Relaxed structures from a DFT study of an adlayer of atomic Al on Co(0001)

They can include metastable forms and reference structures, such as a clean host or a free molecule. Learned potentials proposed many of the starting structures, and made any amorphous part.

A slab (AlCo64, net moment 103.1 μB), relaxed in rev-vdW-DF2 with the first 32 atoms held:
65
Lattice="9.913 0 0 -4.9565 8.5849 0 0 0 22.5" pbc="T T F"
Co 0 1.431 6
Co 2.478 1.431 6
Co 4.957 1.431 6
Co 7.435 1.431 6
Co -1.239 3.577 6
Co 1.239 3.577 6
Co 3.717 3.577 6
Co 6.196 3.577 6
Co -2.478 5.723 6
Co 0 5.723 6
Co 2.478 5.723 6
Co 4.957 5.723 6
Co -3.717 7.87 6
Co -1.239 7.87 6
Co 1.239 7.87 6
Co 3.717 7.87 6
Co 1.239 0.715 8.001
Co 3.717 0.715 8.001
Co 6.196 0.715 8.001
Co 8.674 0.715 8.001
Co 0 2.862 8.001
Co 2.478 2.862 8.001
Co 4.957 2.862 8.001
Co 7.435 2.862 8.001
Co -1.239 5.008 8.001
Co 1.239 5.008 8.001
Co 3.717 5.008 8.001
Co 6.196 5.008 8.001
Co -2.478 7.154 8.001
Co 0 7.154 8.001
Co 2.478 7.154 8.001
Co 4.957 7.154 8.001
Co 0.007 1.428 10.04
Co 2.481 1.435 10.03
Co 4.963 1.427 10.047
Co 7.446 1.433 10.03
Co 3.715 3.572 10.03
Co 6.211 3.573 10.03
Co -2.471 5.719 10.039
Co 2.484 5.718 10.04
Co 4.964 5.717 10.041
Co -3.709 7.866 10.041
Co -1.228 7.858 10.03
Co 1.242 7.859 10.03
Co 3.723 7.866 10.04
Co -1.232 3.573 10.052
Co 1.246 3.573 10.053
Co 0.007 5.719 10.052
Co 1.242 0.714 11.979
Co 3.681 0.688 11.975
Co 6.239 0.69 11.975
Co 8.679 0.713 11.979
Co 0.004 2.858 11.987
Co 2.496 2.851 12.002
Co 4.962 2.907 11.975
Co 7.426 2.852 12.001
Co -1.237 5.006 11.986
Co 1.245 5.006 11.987
Co 3.72 5.006 11.979
Co 6.202 5.007 11.979
Co -2.475 7.149 11.979
Co 0.004 7.167 12.001
Co 2.483 7.15 11.979
Co 4.961 7.152 11.978
Al 4.959 1.43 13.844

A slab (AlCo64, net moment 103.3 μB), relaxed in rev-vdW-DF2 with the first 32 atoms held:
65
Lattice="9.913 0 0 -4.9565 8.5849 0 0 0 22.5" pbc="T T F"
Co 0 1.431 6
Co 2.478 1.431 6
Co 4.957 1.431 6
Co 7.435 1.431 6
Co -1.239 3.577 6
Co 1.239 3.577 6
Co 3.717 3.577 6
Co 6.196 3.577 6
Co -2.478 5.723 6
Co 0 5.723 6
Co 2.478 5.723 6
Co 4.957 5.723 6
Co -3.717 7.87 6
Co -1.239 7.87 6
Co 1.239 7.87 6
Co 3.717 7.87 6
Co 1.239 0.715 8.001
Co 3.717 0.715 8.001
Co 6.196 0.715 8.001
Co 8.674 0.715 8.001
Co 0 2.862 8.001
Co 2.478 2.862 8.001
Co 4.957 2.862 8.001
Co 7.435 2.862 8.001
Co -1.239 5.008 8.001
Co 1.239 5.008 8.001
Co 3.717 5.008 8.001
Co 6.196 5.008 8.001
Co -2.478 7.154 8.001
Co 0 7.154 8.001
Co 2.478 7.154 8.001
Co 4.957 7.154 8.001
Co 0.005 1.428 10.04
Co 2.485 1.423 10.033
Co 4.965 1.428 10.04
Co 7.442 1.427 10.037
Co -1.232 3.571 10.04
Co 1.245 3.573 10.035
Co 3.725 3.572 10.034
Co 6.202 3.571 10.04
Co -2.471 5.719 10.042
Co 0.005 5.721 10.033
Co 2.484 5.721 10.035
Co 4.966 5.721 10.033
Co -3.712 7.866 10.041
Co -1.232 7.866 10.042
Co 1.248 7.866 10.04
Co 3.722 7.867 10.04
Co 1.242 0.714 11.979
Co 3.721 0.714 11.979
Co 6.199 0.713 11.975
Co 8.678 0.713 11.976
Co 2.481 2.828 11.983
Co 0.015 2.865 11.995
Co 4.949 2.866 11.995
Co 7.439 2.86 11.975
Co -1.234 5.005 11.98
Co 1.215 5.022 11.984
Co 3.748 5.022 11.982
Co 6.199 5.005 11.979
Co 2.482 7.14 11.995
Co -2.474 7.152 11.982
Co 0.005 7.151 11.98
Co 4.959 7.152 11.979
Al 2.483 4.29 13.878

A slab (AlCo64, net moment 103.3 μB), relaxed in rev-vdW-DF2 with the first 32 atoms held:
65
Lattice="9.913 0 0 -4.9565 8.5849 0 0 0 22.5" pbc="T T F"
Co 0 1.431 6
Co 2.478 1.431 6
Co 4.957 1.431 6
Co 7.435 1.431 6
Co -1.239 3.577 6
Co 1.239 3.577 6
Co 3.717 3.577 6
Co 6.196 3.577 6
Co -2.478 5.723 6
Co 0 5.723 6
Co 2.478 5.723 6
Co 4.957 5.723 6
Co -3.717 7.87 6
Co -1.239 7.87 6
Co 1.239 7.87 6
Co 3.717 7.87 6
Co 1.239 0.715 8.001
Co 3.717 0.715 8.001
Co 6.196 0.715 8.001
Co 8.674 0.715 8.001
Co 0 2.862 8.001
Co 2.478 2.862 8.001
Co 4.957 2.862 8.001
Co 7.435 2.862 8.001
Co -1.239 5.008 8.001
Co 1.239 5.008 8.001
Co 3.717 5.008 8.001
Co 6.196 5.008 8.001
Co -2.478 7.154 8.001
Co 0 7.154 8.001
Co 2.478 7.154 8.001
Co 4.957 7.154 8.001
Co 0.007 1.427 10.044
Co 2.481 1.429 10.033
Co 4.962 1.428 10.035
Co 7.445 1.429 10.033
Co -1.233 3.573 10.042
Co 1.246 3.573 10.043
Co 3.726 3.574 10.042
Co 6.201 3.574 10.041
Co -2.474 5.72 10.041
Co 0.007 5.714 10.032
Co 2.487 5.72 10.042
Co 4.963 5.719 10.039
Co -3.711 7.863 10.041
Co -1.235 7.865 10.034
Co 1.248 7.864 10.034
Co 3.724 7.863 10.042
Co 1.243 0.713 11.982
Co 3.692 0.729 11.982
Co 6.227 0.73 11.982
Co 8.677 0.713 11.982
Co 4.96 2.847 11.996
Co 0.004 2.859 11.985
Co 2.482 2.859 11.982
Co 7.438 2.86 11.981
Co -1.237 5.006 11.981
Co 1.243 5.006 11.981
Co 3.721 5.005 11.977
Co 6.199 5.006 11.978
Co 0.002 7.118 11.98
Co -2.465 7.157 11.997
Co 2.47 7.158 11.996
Co 4.96 7.152 11.978
Al 0.001 8.58 13.873

A slab (Al4Co64, net moment 101.3 μB), relaxed in rev-vdW-DF2 with the first 32 atoms held:
68
Lattice="9.913 0 0 -4.9565 8.5849 0 0 0 22.5" pbc="T T F"
Co 0 1.431 6
Co 2.478 1.431 6
Co 4.957 1.431 6
Co 7.435 1.431 6
Co -1.239 3.577 6
Co 1.239 3.577 6
Co 3.717 3.577 6
Co 6.196 3.577 6
Co -2.478 5.723 6
Co 0 5.723 6
Co 2.478 5.723 6
Co 4.957 5.723 6
Co -3.717 7.87 6
Co -1.239 7.87 6
Co 1.239 7.87 6
Co 3.717 7.87 6
Co 1.239 0.715 8.001
Co 3.717 0.715 8.001
Co 6.196 0.715 8.001
Co 8.674 0.715 8.001
Co 0 2.862 8.001
Co 2.478 2.862 8.001
Co 4.957 2.862 8.001
Co 7.435 2.862 8.001
Co -1.239 5.008 8.001
Co 1.239 5.008 8.001
Co 3.717 5.008 8.001
Co 6.196 5.008 8.001
Co -2.478 7.154 8.001
Co 0 7.154 8.001
Co 2.478 7.154 8.001
Co 4.957 7.154 8.001
Co 0.001 1.439 10.011
Co 2.479 1.436 10.02
Co 4.957 1.439 10.011
Co 7.436 1.436 10.02
Co -1.235 3.574 10.048
Co 1.237 3.573 10.048
Co 3.722 3.574 10.048
Co 6.194 3.573 10.048
Co 0 5.717 10.043
Co 4.957 5.717 10.043
Co -3.718 7.853 10.031
Co -1.236 7.853 10.031
Co 1.238 7.853 10.03
Co 3.72 7.853 10.031
Co -2.477 5.714 10.053
Co 2.479 5.714 10.053
Co 1.236 0.706 11.946
Co 3.721 0.706 11.945
Co 6.193 0.706 11.946
Co 8.678 0.706 11.945
Co 0.001 2.855 12.013
Co 2.478 2.878 12.006
Co 4.957 2.855 12.013
Co 7.435 2.878 12.006
Co -1.236 5.005 11.991
Co 1.237 5.004 11.991
Co 3.721 5.005 11.991
Co 6.194 5.004 11.991
Co 0.002 7.141 12.006
Co 4.958 7.141 12.006
Co -2.478 7.156 12.005
Co 2.479 7.156 12.005
Al 2.48 1.297 13.949
Al 7.437 1.297 13.949
Al -0.001 0.178 13.963
Al 4.956 0.179 13.963

A slab (Al4Co64, net moment 101.3 μB), relaxed in rev-vdW-DF2 with the first 32 atoms held:
68
Lattice="9.913 0 0 -4.9565 8.5849 0 0 0 22.5" pbc="T T F"
Co 0 1.431 6
Co 2.478 1.431 6
Co 4.957 1.431 6
Co 7.435 1.431 6
Co -1.239 3.577 6
Co 1.239 3.577 6
Co 3.717 3.577 6
Co 6.196 3.577 6
Co -2.478 5.723 6
Co 0 5.723 6
Co 2.478 5.723 6
Co 4.957 5.723 6
Co -3.717 7.87 6
Co -1.239 7.87 6
Co 1.239 7.87 6
Co 3.717 7.87 6
Co 1.239 0.715 8.001
Co 3.717 0.715 8.001
Co 6.196 0.715 8.001
Co 8.674 0.715 8.001
Co 0 2.862 8.001
Co 2.478 2.862 8.001
Co 4.957 2.862 8.001
Co 7.435 2.862 8.001
Co -1.239 5.008 8.001
Co 1.239 5.008 8.001
Co 3.717 5.008 8.001
Co 6.196 5.008 8.001
Co -2.478 7.154 8.001
Co 0 7.154 8.001
Co 2.478 7.154 8.001
Co 4.957 7.154 8.001
Co -0.008 1.425 10.013
Co 2.49 1.438 10.032
Co 7.438 1.428 10.05
Co -1.244 3.572 10.022
Co 1.252 3.581 10.033
Co 3.721 3.579 10.044
Co -2.486 5.718 10.013
Co 0.011 5.731 10.032
Co 4.96 5.721 10.05
Co -3.723 7.865 10.022
Co -1.226 7.874 10.033
Co 1.243 7.871 10.044
Co 4.962 1.433 10.054
Co 6.197 3.579 10.05
Co 2.484 5.726 10.054
Co 3.718 7.872 10.05
Co 1.243 0.72 11.95
Co 0.007 2.861 11.949
Co -1.235 5.013 11.95
Co -2.471 7.153 11.949
Co 3.712 0.712 12.006
Co 6.198 0.713 11.99
Co 8.678 0.717 12.013
Co 2.487 2.865 12.008
Co 4.956 2.864 11.99
Co 7.421 2.853 12.01
Co 1.233 5.004 12.005
Co 3.719 5.005 11.99
Co 6.2 5.01 12.012
Co 4.942 7.145 12.009
Co 0.009 7.157 12.008
Co 2.478 7.156 11.99
Al 1.082 2.055 13.968
Al -1.111 3.649 13.957
Al -1.397 6.348 13.967
Al -3.589 7.941 13.957

A slab (Al4Co64, net moment 101.2 μB), relaxed in rev-vdW-DF2 with the first 32 atoms held:
68
Lattice="9.913 0 0 -4.9565 8.5849 0 0 0 22.5" pbc="T T F"
Co 0 1.431 6
Co 2.478 1.431 6
Co 4.957 1.431 6
Co 7.435 1.431 6
Co -1.239 3.577 6
Co 1.239 3.577 6
Co 3.717 3.577 6
Co 6.196 3.577 6
Co -2.478 5.723 6
Co 0 5.723 6
Co 2.478 5.723 6
Co 4.957 5.723 6
Co -3.717 7.87 6
Co -1.239 7.87 6
Co 1.239 7.87 6
Co 3.717 7.87 6
Co 1.239 0.715 8.001
Co 3.717 0.715 8.001
Co 6.196 0.715 8.001
Co 8.674 0.715 8.001
Co 0 2.862 8.001
Co 2.478 2.862 8.001
Co 4.957 2.862 8.001
Co 7.435 2.862 8.001
Co -1.239 5.008 8.001
Co 1.239 5.008 8.001
Co 3.717 5.008 8.001
Co 6.196 5.008 8.001
Co -2.478 7.154 8.001
Co 0 7.154 8.001
Co 2.478 7.154 8.001
Co 4.957 7.154 8.001
Co 0.006 1.424 10.049
Co 4.955 1.435 10.033
Co 7.451 1.421 10.016
Co -1.224 3.569 10.023
Co 1.248 3.576 10.049
Co 3.722 3.575 10.045
Co 6.191 3.577 10.033
Co -2.48 5.727 10.033
Co 0.017 5.714 10.016
Co 2.484 5.716 10.049
Co -3.713 7.867 10.045
Co -1.243 7.869 10.033
Co 1.254 7.861 10.023
Co 3.726 7.868 10.049
Co 2.48 1.43 10.055
Co 4.958 5.722 10.056
Co 1.242 0.711 11.993
Co 3.723 0.712 12.005
Co 6.196 0.72 11.955
Co 8.677 0.714 12.014
Co 0.021 2.849 12.006
Co 2.483 2.862 11.993
Co 4.952 2.864 12.01
Co 7.431 2.859 11.955
Co -1.239 5.012 11.955
Co 1.242 5.006 12.014
Co 3.72 5.003 11.992
Co 6.202 5.004 12.005
Co 2.5 7.142 12.005
Co -2.483 7.157 12.01
Co -0.004 7.152 11.955
Co 4.962 7.154 11.993
Al -1.324 3.626 13.947
Al 1.157 7.916 13.947
Al 6.334 2.066 13.965
Al -1.101 6.359 13.965

A slab (Al4Co64, net moment 101.3 μB), relaxed in rev-vdW-DF2 with the first 32 atoms held:
68
Lattice="9.913 0 0 -4.9565 8.5849 0 0 0 22.5" pbc="T T F"
Co 0 1.431 6
Co 2.478 1.431 6
Co 4.957 1.431 6
Co 7.435 1.431 6
Co -1.239 3.577 6
Co 1.239 3.577 6
Co 3.717 3.577 6
Co 6.196 3.577 6
Co -2.478 5.723 6
Co 0 5.723 6
Co 2.478 5.723 6
Co 4.957 5.723 6
Co -3.717 7.87 6
Co -1.239 7.87 6
Co 1.239 7.87 6
Co 3.717 7.87 6
Co 1.239 0.715 8.001
Co 3.717 0.715 8.001
Co 6.196 0.715 8.001
Co 8.674 0.715 8.001
Co 0 2.862 8.001
Co 2.478 2.862 8.001
Co 4.957 2.862 8.001
Co 7.435 2.862 8.001
Co -1.239 5.008 8.001
Co 1.239 5.008 8.001
Co 3.717 5.008 8.001
Co 6.196 5.008 8.001
Co -2.478 7.154 8.001
Co 0 7.154 8.001
Co 2.478 7.154 8.001
Co 4.957 7.154 8.001
Co 0.005 1.428 10.048
Co 2.476 1.428 10.048
Co 4.961 1.428 10.048
Co 7.433 1.428 10.048
Co 1.24 3.572 10.043
Co 6.196 3.572 10.043
Co -2.479 5.707 10.03
Co 0.003 5.708 10.031
Co 2.478 5.707 10.03
Co 4.96 5.708 10.031
Co -3.716 7.878 10.012
Co -1.238 7.875 10.02
Co 1.24 7.879 10.011
Co 3.718 7.875 10.021
Co -1.238 3.568 10.053
Co 3.718 3.568 10.053
Co -2.481 7.144 11.947
Co 0.004 7.145 11.946
Co 2.475 7.144 11.947
Co 4.96 7.145 11.946
Co 1.24 0.709 12.013
Co 3.717 0.733 12.006
Co 6.196 0.709 12.013
Co 8.674 0.733 12.006
Co 0.003 2.859 11.991
Co 2.477 2.859 11.991
Co 4.96 2.859 11.991
Co 7.433 2.859 11.991
Co -1.238 5.011 12.004
Co 1.241 4.996 12.007
Co 3.718 5.011 12.004
Co 6.197 4.996 12.007
Al -1.236 7.742 13.95
Al 3.72 7.742 13.949
Al -3.718 6.625 13.964
Al 1.239 6.623 13.964

A slab (Al6Co64, net moment 99.9 μB), relaxed in rev-vdW-DF2 with the first 32 atoms held:
70
Lattice="9.913 0 0 -4.9565 8.5849 0 0 0 22.5" pbc="T T F"
Co 0 1.431 6
Co 2.478 1.431 6
Co 4.957 1.431 6
Co 7.435 1.431 6
Co -1.239 3.577 6
Co 1.239 3.577 6
Co 3.717 3.577 6
Co 6.196 3.577 6
Co -2.478 5.723 6
Co 0 5.723 6
Co 2.478 5.723 6
Co 4.957 5.723 6
Co -3.717 7.87 6
Co -1.239 7.87 6
Co 1.239 7.87 6
Co 3.717 7.87 6
Co 1.239 0.715 8.001
Co 3.717 0.715 8.001
Co 6.196 0.715 8.001
Co 8.674 0.715 8.001
Co 0 2.862 8.001
Co 2.478 2.862 8.001
Co 4.957 2.862 8.001
Co 7.435 2.862 8.001
Co -1.239 5.008 8.001
Co 1.239 5.008 8.001
Co 3.717 5.008 8.001
Co 6.196 5.008 8.001
Co -2.478 7.154 8.001
Co 0 7.154 8.001
Co 2.478 7.154 8.001
Co 4.957 7.154 8.001
Co -0.003 1.432 10.023
Co 2.483 1.435 10.022
Co 4.96 1.434 10.022
Co 7.445 1.431 10.025
Co -1.234 3.568 10.025
Co 1.254 3.58 10.038
Co 6.19 3.581 10.037
Co -2.48 5.719 10.021
Co 0.009 5.717 10.025
Co -3.72 7.864 10.023
Co -1.235 7.867 10.044
Co 1.248 7.864 10.024
Co 3.721 7.855 10.038
Co 3.721 3.575 10.059
Co 2.482 5.721 10.061
Co 4.96 5.721 10.059
Co 1.246 0.711 11.945
Co 3.72 0.74 11.987
Co 6.194 0.713 11.952
Co 8.676 0.689 11.987
Co 0.024 2.874 11.986
Co 2.476 2.855 12.008
Co 4.965 2.853 12.004
Co 7.417 2.872 11.987
Co -1.238 5.011 11.952
Co 1.233 5.001 12.007
Co 3.72 5.006 11.987
Co 6.207 5.004 12.003
Co -2.498 7.139 11.987
Co 0.025 7.14 11.99
Co 2.481 7.163 12.007
Co 4.961 7.159 12.008
Al 2.38 0.053 13.979
Al 5.058 0.064 13.986
Al 0.108 1.373 13.976
Al 7.338 1.362 13.982
Al -1.235 3.696 13.982
Al -1.237 6.319 13.985

A slab (Al6Co64, net moment 99.7 μB), relaxed in rev-vdW-DF2 with the first 32 atoms held:
70
Lattice="9.913 0 0 -4.9565 8.5849 0 0 0 22.5" pbc="T T F"
Co 0 1.431 6
Co 2.478 1.431 6
Co 4.957 1.431 6
Co 7.435 1.431 6
Co -1.239 3.577 6
Co 1.239 3.577 6
Co 3.717 3.577 6
Co 6.196 3.577 6
Co -2.478 5.723 6
Co 0 5.723 6
Co 2.478 5.723 6
Co 4.957 5.723 6
Co -3.717 7.87 6
Co -1.239 7.87 6
Co 1.239 7.87 6
Co 3.717 7.87 6
Co 1.239 0.715 8.001
Co 3.717 0.715 8.001
Co 6.196 0.715 8.001
Co 8.674 0.715 8.001
Co 0 2.862 8.001
Co 2.478 2.862 8.001
Co 4.957 2.862 8.001
Co 7.435 2.862 8.001
Co -1.239 5.008 8.001
Co 1.239 5.008 8.001
Co 3.717 5.008 8.001
Co 6.196 5.008 8.001
Co -2.478 7.154 8.001
Co 0 7.154 8.001
Co 2.478 7.154 8.001
Co 4.957 7.154 8.001
Co -0.007 1.435 10.023
Co 2.479 1.442 10.01
Co 4.966 1.437 10.025
Co 7.445 1.429 10.038
Co -1.232 3.57 10.038
Co 1.253 3.58 10.043
Co 6.205 3.571 10.008
Co -2.479 5.712 10.025
Co 0.012 5.721 10.041
Co -3.726 7.864 10.01
Co -1.225 7.861 10.018
Co 1.248 7.86 10.041
Co 3.722 7.855 10.043
Co 3.72 3.575 10.05
Co 2.48 5.722 10.059
Co 4.959 5.722 10.05
Co 1.254 0.707 11.938
Co 3.705 0.703 11.942
Co -2.473 7.171 11.943
Co 6.184 0.696 11.982
Co 8.689 0.679 11.997
Co 0.038 2.868 11.997
Co 2.497 2.854 12.012
Co 4.968 2.89 11.996
Co 7.422 2.869 11.998
Co -1.228 5.029 11.983
Co 1.23 5.002 12.002
Co 3.722 5.005 11.992
Co 6.176 4.983 11.996
Co 4.973 7.141 12.012
Co -0.001 7.155 11.998
Co 2.48 7.164 12.002
Al 2.472 0.005 13.994
Al 0.175 1.335 13.986
Al 4.789 1.35 13.959
Al 7.416 1.268 13.993
Al -1.106 3.679 13.994
Al -2.498 5.91 13.96

A slab (Al6Co64, net moment 99.9 μB), relaxed in rev-vdW-DF2 with the first 32 atoms held:
70
Lattice="9.913 0 0 -4.9565 8.5849 0 0 0 22.5" pbc="T T F"
Co 0 1.431 6
Co 2.478 1.431 6
Co 4.957 1.431 6
Co 7.435 1.431 6
Co -1.239 3.577 6
Co 1.239 3.577 6
Co 3.717 3.577 6
Co 6.196 3.577 6
Co -2.478 5.723 6
Co 0 5.723 6
Co 2.478 5.723 6
Co 4.957 5.723 6
Co -3.717 7.87 6
Co -1.239 7.87 6
Co 1.239 7.87 6
Co 3.717 7.87 6
Co 1.239 0.715 8.001
Co 3.717 0.715 8.001
Co 6.196 0.715 8.001
Co 8.674 0.715 8.001
Co 0 2.862 8.001
Co 2.478 2.862 8.001
Co 4.957 2.862 8.001
Co 7.435 2.862 8.001
Co -1.239 5.008 8.001
Co 1.239 5.008 8.001
Co 3.717 5.008 8.001
Co 6.196 5.008 8.001
Co -2.478 7.154 8.001
Co 0 7.154 8.001
Co 2.478 7.154 8.001
Co 4.957 7.154 8.001
Co -0.002 1.428 10.029
Co 2.49 1.438 10.04
Co 4.957 1.437 10.041
Co 7.448 1.428 10.032
Co -1.233 3.574 10.008
Co 1.258 3.579 10.042
Co 3.722 3.577 10.048
Co 6.188 3.579 10.04
Co -2.479 5.715 10.014
Co 0.014 5.715 10.017
Co -3.718 7.865 10.027
Co -1.232 7.876 10.027
Co 1.252 7.864 10.028
Co 3.723 7.874 10.046
Co 2.485 5.724 10.05
Co 4.96 5.726 10.051
Co 1.246 0.718 11.959
Co 3.719 0.716 12.012
Co 6.197 0.717 11.965
Co 8.68 0.708 12.025
Co 0.003 2.876 11.963
Co 2.493 2.86 12.019
Co 4.951 2.859 12.017
Co 7.437 2.876 11.969
Co -1.235 5.01 11.96
Co 1.254 5.009 12.01
Co 3.723 5.003 11.993
Co 6.191 5.01 12.005
Co -2.46 7.135 11.956
Co -0.004 7.139 11.963
Co 2.508 7.146 12.014
Co 4.943 7.148 12.015
Al 1.012 2.045 13.968
Al 6.399 2.056 13.969
Al -1.231 3.625 13.993
Al -1.225 6.389 13.995
Al -3.512 7.926 13.952
Al 1.108 7.904 13.951

A slab (Al6Co64, net moment 99.9 μB), relaxed in rev-vdW-DF2 with the first 32 atoms held:
70
Lattice="9.913 0 0 -4.9565 8.5849 0 0 0 22.5" pbc="T T F"
Co 0 1.431 6
Co 2.478 1.431 6
Co 4.957 1.431 6
Co 7.435 1.431 6
Co -1.239 3.577 6
Co 1.239 3.577 6
Co 3.717 3.577 6
Co 6.196 3.577 6
Co -2.478 5.723 6
Co 0 5.723 6
Co 2.478 5.723 6
Co 4.957 5.723 6
Co -3.717 7.87 6
Co -1.239 7.87 6
Co 1.239 7.87 6
Co 3.717 7.87 6
Co 1.239 0.715 8.001
Co 3.717 0.715 8.001
Co 6.196 0.715 8.001
Co 8.674 0.715 8.001
Co 0 2.862 8.001
Co 2.478 2.862 8.001
Co 4.957 2.862 8.001
Co 7.435 2.862 8.001
Co -1.239 5.008 8.001
Co 1.239 5.008 8.001
Co 3.717 5.008 8.001
Co 6.196 5.008 8.001
Co -2.478 7.154 8.001
Co 0 7.154 8.001
Co 2.478 7.154 8.001
Co 4.957 7.154 8.001
Co -0.003 1.433 10.023
Co 2.482 1.436 10.023
Co 4.96 1.435 10.023
Co 7.445 1.431 10.025
Co -1.234 3.569 10.025
Co 1.254 3.581 10.039
Co 6.19 3.581 10.037
Co -2.48 5.719 10.021
Co 0.009 5.718 10.024
Co -3.719 7.864 10.022
Co -1.235 7.868 10.043
Co 1.249 7.865 10.025
Co 3.722 7.856 10.039
Co 3.721 3.575 10.059
Co 2.481 5.722 10.062
Co 4.96 5.722 10.059
Co 1.245 0.712 11.945
Co 3.72 0.74 11.989
Co 6.194 0.714 11.953
Co 8.676 0.689 11.988
Co 0.023 2.874 11.987
Co 2.475 2.856 12.009
Co 4.965 2.854 12.004
Co 7.417 2.872 11.988
Co -1.238 5.013 11.952
Co 1.232 5.003 12.007
Co 3.72 5.007 11.987
Co 6.207 5.005 12.004
Co -2.498 7.14 11.987
Co 0.024 7.142 11.99
Co 2.48 7.164 12.007
Co 4.961 7.16 12.008
Al 2.38 0.057 13.979
Al 5.059 0.066 13.987
Al 0.107 1.375 13.978
Al 7.337 1.369 13.984
Al -1.232 3.699 13.982
Al -1.238 6.323 13.987

A slab (Al8Co64, net moment 98.5 μB), relaxed in rev-vdW-DF2 with the first 32 atoms held:
72
Lattice="9.913 0 0 -4.9565 8.5849 0 0 0 22.5" pbc="T T F"
Co 0 1.431 6
Co 2.478 1.431 6
Co 4.957 1.431 6
Co 7.435 1.431 6
Co -1.239 3.577 6
Co 1.239 3.577 6
Co 3.717 3.577 6
Co 6.196 3.577 6
Co -2.478 5.723 6
Co 0 5.723 6
Co 2.478 5.723 6
Co 4.957 5.723 6
Co -3.717 7.87 6
Co -1.239 7.87 6
Co 1.239 7.87 6
Co 3.717 7.87 6
Co 1.239 0.715 8.001
Co 3.717 0.715 8.001
Co 6.196 0.715 8.001
Co 8.674 0.715 8.001
Co 0 2.862 8.001
Co 2.478 2.862 8.001
Co 4.957 2.862 8.001
Co 7.435 2.862 8.001
Co -1.239 5.008 8.001
Co 1.239 5.008 8.001
Co 3.717 5.008 8.001
Co 6.196 5.008 8.001
Co -2.478 7.154 8.001
Co 0 7.154 8.001
Co 2.478 7.154 8.001
Co 4.957 7.154 8.001
Co 0.005 1.424 10.033
Co 2.49 1.424 10.035
Co 4.962 1.424 10.033
Co 7.447 1.424 10.035
Co -1.231 3.572 10.02
Co 1.248 3.576 10.033
Co 3.726 3.572 10.02
Co 6.205 3.576 10.033
Co -2.473 5.716 10.033
Co 0.012 5.716 10.035
Co 2.484 5.716 10.033
Co 4.968 5.716 10.035
Co -3.709 7.864 10.02
Co -1.23 7.868 10.033
Co 1.248 7.864 10.02
Co 3.726 7.868 10.033
Co 1.249 0.715 11.983
Co 3.726 0.71 12.005
Co 6.205 0.714 11.983
Co 8.683 0.71 12.005
Co 0.016 2.852 11.978
Co 2.484 2.853 11.983
Co 4.973 2.852 11.978
Co 7.44 2.853 11.983
Co -1.229 5.007 11.983
Co 1.248 5.003 12.005
Co 3.727 5.007 11.983
Co 6.205 5.002 12.005
Co -2.462 7.145 11.978
Co 0.006 7.146 11.983
Co 2.495 7.145 11.978
Co 4.962 7.146 11.983
Al 1.246 2.143 13.989
Al 6.202 2.143 13.989
Al -1.22 3.566 13.979
Al 3.737 3.566 13.979
Al -1.233 6.435 13.989
Al 3.724 6.435 13.989
Al -3.698 7.859 13.979
Al 1.258 7.859 13.979

A slab (Al8Co64, net moment 98.5 μB), relaxed in rev-vdW-DF2 with the first 32 atoms held:
72
Lattice="9.913 0 0 -4.9565 8.5849 0 0 0 22.5" pbc="T T F"
Co 0 1.431 6
Co 2.478 1.431 6
Co 4.957 1.431 6
Co 7.435 1.431 6
Co -1.239 3.577 6
Co 1.239 3.577 6
Co 3.717 3.577 6
Co 6.196 3.577 6
Co -2.478 5.723 6
Co 0 5.723 6
Co 2.478 5.723 6
Co 4.957 5.723 6
Co -3.717 7.87 6
Co -1.239 7.87 6
Co 1.239 7.87 6
Co 3.717 7.87 6
Co 1.239 0.715 8.001
Co 3.717 0.715 8.001
Co 6.196 0.715 8.001
Co 8.674 0.715 8.001
Co 0 2.862 8.001
Co 2.478 2.862 8.001
Co 4.957 2.862 8.001
Co 7.435 2.862 8.001
Co -1.239 5.008 8.001
Co 1.239 5.008 8.001
Co 3.717 5.008 8.001
Co 6.196 5.008 8.001
Co -2.478 7.154 8.001
Co 0 7.154 8.001
Co 2.478 7.154 8.001
Co 4.957 7.154 8.001
Co -0.006 1.435 10.019
Co 2.483 1.437 10.02
Co 4.971 1.433 10.02
Co 7.44 1.425 10.035
Co -1.232 3.577 10.035
Co 1.253 3.576 10.028
Co 3.713 3.574 10.027
Co 6.198 3.575 10.033
Co -2.472 5.71 10.02
Co 0.011 5.728 10.028
Co 4.957 5.727 10.027
Co -3.72 7.861 10.02
Co -1.226 7.863 10.023
Co 1.242 7.858 10.028
Co 3.727 7.858 10.028
Co 2.484 5.72 10.085
Co 1.254 0.707 11.943
Co 3.71 0.708 11.948
Co -2.473 7.165 11.948
Co 6.183 0.691 11.984
Co 8.693 0.691 11.985
Co 0.031 2.856 11.984
Co 2.483 2.861 12.007
Co 4.937 2.853 11.984
Co 7.438 2.86 12.001
Co -1.224 5.03 11.984
Co 1.202 4.981 12.009
Co 3.769 4.979 12.004
Co 6.194 5.03 11.984
Co 0.008 7.15 12.006
Co 2.484 7.199 12.009
Co 4.961 7.15 12.007
Al 2.499 5.71 13.909
Al 2.48 -0.001 13.994
Al 7.43 1.19 14.003
Al 0.179 1.326 13.996
Al 4.78 1.325 14.003
Al -1.032 3.7 14.002
Al 5.973 3.707 14.006
Al -2.471 5.929 14.003
